Relaxed surfaces of AsGaGe14 (F-43m)

Miller indices refer to the conventional cell with roughly a = 11.4 Å. A slab's termination, or an adsorbate's site, needn't be the most stable one. Unless it was free, the lattice is the bulk crystal's, which may come from another functional.

A (100) slab (2 As, 2 Ga and 28 Ge atoms), relaxed in r2SCAN with the first 16 atoms held:
32
Lattice="8.0435 0 0 0 8.0435 0 0 0 23.9996" pbc="T T F"
Ge 2.062 1.96 9.886
Ge 5.981 1.96 9.886
Ge 2.062 6.084 9.886
Ge 5.981 6.084 9.886
Ge 1.963 0 11.342
Ge 6.08 0 11.342
Ge 1.952 4.022 11.266
Ge 6.092 4.022 11.266
Ga 0 0 12.73
Ge 4.022 0 12.658
As 4.022 4.022 12.73
Ge 0 4.022 12.803
Ge 0 1.963 14.118
Ge 0 6.08 14.118
Ge 4.022 1.952 14.194
Ge 4.022 6.092 14.194
Ge 4.849 0 6.771
As 7.526 0 6.998
Ge 0.773 4.022 7.52
Ga 3.335 4.022 7.598
Ge 4.075 1.827 8.361
Ge 4.075 6.217 8.361
Ge 7.99 1.913 8.504
Ge 7.99 6.131 8.504
Ge 6.038 1.951 15.623
Ge 1.994 2.166 15.639
Ge 1.994 5.877 15.639
Ge 6.038 6.093 15.623
Ge 2.919 0 16.34
Ge 5.042 4.022 16.47
Ge 5.325 0 17.061
Ge 2.601 4.022 17.269

A (111) slab (2 As, 2 Ga and 28 Ge atoms), relaxed in r2SCAN with the first 16 atoms held:
32
Lattice="8.0435 0 0 -4.0218 6.9659 0 0 0 24.6706" pbc="T T F"
Ge 4.022 0.055 10.332
Ge 2.059 3.455 10.332
Ge 5.985 3.455 10.332
Ge 0 0 10.385
Ga 4.022 2.322 11.133
Ge 0 2.381 11.091
Ge -1.96 5.775 11.091
Ge 1.96 5.775 11.091
Ge 4.022 2.322 13.538
Ge 0 2.254 13.572
Ge -2.07 5.839 13.572
Ge 2.07 5.839 13.572
As 0 4.644 14.417
Ge 2.062 1.191 14.459
Ge 5.981 1.191 14.459
Ge 4.022 4.585 14.459
Ge 1.952 1.127 6.769
Ge 6.091 1.127 6.769
Ge 4.022 4.712 6.769
Ge 0 4.644 7.63
Ge 4.022 0.125 7.83
Ge 2.119 3.421 7.83
Ge 5.925 3.421 7.83
As 0 0 7.911
Ge 0 4.644 16.933
Ge 2.075 1.198 16.97
Ge 5.969 1.198 16.97
Ge 4.022 4.57 16.97
Ga 0 0 17.226
Ge -1.994 3.493 17.769
Ge 1.994 3.493 17.769
Ge 0 6.946 17.769

A (211) slab (5 As, 5 Ga and 70 Ge atoms), relaxed in r2SCAN with the first 32 atoms held:
80
Lattice="8.0435 0 0 0 19.7025 0 0 0 24.4777" pbc="T T F"
Ge 2.059 4.085 10.54
Ge 5.985 4.085 10.54
Ge 1.96 6.526 10.483
Ge 6.084 6.526 10.483
Ge 1.952 13.98 10.478
Ge 6.092 13.98 10.478
Ge 2.062 16.461 10.542
Ge 5.981 16.461 10.542
Ge 0 3.326 11.614
Ge 0 10.653 11.618
Ge 0 0.845 11.742
Ge 4.022 0.879 11.673
Ga 4.022 3.284 11.673
Ge 4.022 10.6 11.673
Ge 0 13.093 11.732
As 4.022 13.135 11.673
Ge 2.07 7.413 12.8
Ge 5.973 7.413 12.8
Ge 2.062 19.661 12.805
Ge 5.981 19.661 12.805
Ge 1.96 9.893 12.864
Ge 6.084 9.893 12.864
Ge 1.963 17.22 12.862
Ge 6.08 17.22 12.862
Ge 4.022 4.085 13.94
Ge 4.022 16.461 13.936
Ge 0 4.032 13.995
As 0 6.568 13.995
Ge 0 14.014 13.995
Ga 0 16.419 13.995
Ge 4.022 6.526 14.054
Ge 4.022 13.98 14.063
Ge 4.103 13.862 6.493
Ge 7.254 6.673 6.861
Ge 7.399 16.592 7.027
As 4.644 6.505 7.098
Ga 4.947 15.999 7.416
Ge 7.961 4.447 7.575
Ge 7.994 14.336 7.587
Ge 4.18 4.229 7.682
Ge 6.084 0.488 7.926
Ge 2.011 0.651 7.896
Ge 5.916 13.136 8.07
Ge 2.191 13.368 8.056
Ge 1.974 3.211 8.206
Ge 6.16 2.955 8.261
Ge 1.94 10.98 8.534
Ge 6.062 10.798 8.572
Ge 8.019 7.291 9.23
Ge 4.029 0.057 9.339
Ga 0.036 9.716 9.267
Ge 3.968 9.846 9.266
Ge 4.004 17.296 9.277
As 0.04 0.026 9.402
Ge 4.047 7.342 9.378
Ge 8.04 17.21 9.374
Ge 2.075 0.873 15.138
Ge 5.972 0.878 15.138
Ge 1.898 10.653 15.229
Ge 6.141 10.655 15.229
Ge 1.997 13.128 15.172
Ge 6.044 13.131 15.174
Ge 2.02 3.396 15.255
Ge 6.024 3.404 15.255
Ga 4.021 9.631 15.877
Ge 0 19.614 16.091
Ge 4.016 17.496 16.228
Ge 0.003 7.595 16.319
Ge 8.04 17.204 16.42
As 4.023 0.23 16.543
Ge 4.018 7.222 16.459
Ge 8.041 10.05 16.693
Ge 6.177 6.093 16.939
Ge 2.123 16.105 16.908
Ge 5.912 16.104 16.904
Ge 1.865 6.094 16.951
Ge 2.682 13.841 17.498
Ge 5.345 13.847 17.497
Ge 1.329 3.86 17.661
Ge 6.72 3.864 17.663

A (110) slab (3 As, 3 Ga and 42 Ge atoms), relaxed in r2SCAN with the first 16 atoms held:
48
Lattice="8.0435 0 0 0 11.3753 0 0 0 24.0536" pbc="T T F"
As 0 0 10.992
Ge 2.07 1.464 10.992
Ge 5.973 1.464 10.992
Ga 0 5.688 10.992
Ge 4.022 5.76 10.992
Ge 1.963 7.076 10.992
Ge 6.08 7.076 10.992
Ge 4.022 11.303 10.992
Ge 4.022 4.224 12.943
Ge 0 4.299 12.955
Ge 2.062 8.531 12.951
Ge 5.981 8.531 12.951
Ge 1.96 2.844 13.054
Ge 6.084 2.844 13.054
Ge 0 9.911 13.062
Ge 4.022 9.987 13.05
Ge 1.971 1.765 6.586
Ge 6.072 1.765 6.586
Ge 0 5.295 6.633
As 4.022 5.528 6.949
Ga 4.022 0.565 7.324
Ge 0 0.544 7.367
Ge 1.908 6.674 7.506
Ge 6.136 6.674 7.506
Ge 1.953 2.78 8.876
Ge 6.091 2.78 8.876
Ge 0 9.971 8.901
Ge 4.022 10.035 8.868
Ge 0 4.315 9.006
Ge 2.051 8.586 9.015
Ge 5.992 8.586 9.015
Ge 4.022 4.197 9.062
As 4.022 5.702 14.937
Ge 0 5.581 15.032
Ge 1.956 7.15 14.996
Ge 6.087 7.15 14.996
Ge 0 0.039 15.068
Ga 4.022 0.031 15.09
Ge 2.028 1.41 15.088
Ge 6.016 1.41 15.088
Ge 1.928 3.381 16.504
Ge 6.115 3.381 16.504
Ge 0 9.409 16.484
Ge 4.022 9.451 16.522
Ge 4.022 4.594 17.166
Ge 2.03 8.195 17.262
Ge 6.014 8.195 17.262
Ge 0 4.64 17.411

A (100) slab (4 As, 4 Ga and 56 Ge atoms), relaxed in r2SCAN:
64
Lattice="11.3753 0 0 0 11.3753 0 0 0 25.4604" pbc="T T F"
Ge 3.125 2.376 6.994
As 0.356 10.701 7.299
Ga 5.172 1.02 7.574
Ge 2.117 9.066 7.891
Ge 9.519 3.838 8.081
Ge 1.073 6.855 8.217
Ge 7.464 1.855 8.29
Ge 4.339 10.128 8.381
Ge 1.425 1.284 8.582
Ge 3.887 3.854 8.729
Ge 7.941 7.816 8.756
Ge 9.857 9.738 8.808
Ge 11.182 2.822 9.748
Ge 8.468 0.161 9.827
Ge 8.681 5.603 9.758
Ge 2.742 5.771 9.779
Ge 5.742 8.594 9.783
Ge 5.857 2.947 9.899
Ge 0.139 8.372 10.018
Ge 2.895 11.332 10.052
Ge 1.416 4.154 11.181
Ge 4.336 7.063 11.183
Ge 9.988 1.356 11.324
Ge 4.308 1.56 11.301
Ge 7.157 4.431 11.33
Ge 7.182 9.998 11.278
Ge 9.975 7.026 11.365
Ge 1.412 9.94 11.42
As 5.733 0.108 12.712
Ge 8.525 2.845 12.651
As 0.046 5.579 12.748
Ga 5.659 5.726 12.701
Ge 2.924 8.491 12.659
Ge 2.837 2.843 12.809
Ge 8.611 8.572 12.802
Ga 11.346 11.337 12.76
Ge 7.1 7.123 14.041
Ge 1.469 1.257 14.13
Ge 4.301 4.332 14.137
Ge 4.287 10.037 14.095
Ge 9.995 4.128 14.16
Ge 1.495 7.065 14.183
Ge 7.103 1.534 14.279
Ge 10.024 10 14.278
Ge 8.583 5.73 15.408
Ge 5.827 8.691 15.442
Ge 0.169 2.741 15.561
Ge 2.78 5.527 15.634
Ge 2.993 0.085 15.703
Ge 5.495 2.865 15.712
Ge 0.054 8.469 15.677
Ge 8.429 11.292 15.681
Ge 9.574 1.833 16.732
Ge 4.169 7.324 16.653
Ge 2.254 9.247 16.704
Ge 7.113 4.404 16.878
Ge 10.026 6.935 17.08
Ge 1.777 3.833 17.17
Ge 6.761 10.208 17.244
Ge 3.831 1.85 17.379
Ge 7.805 7.997 17.569
Ga 10.86 4.667 17.887
As 6.044 6.362 18.161
Ge 8.812 3.312 18.467
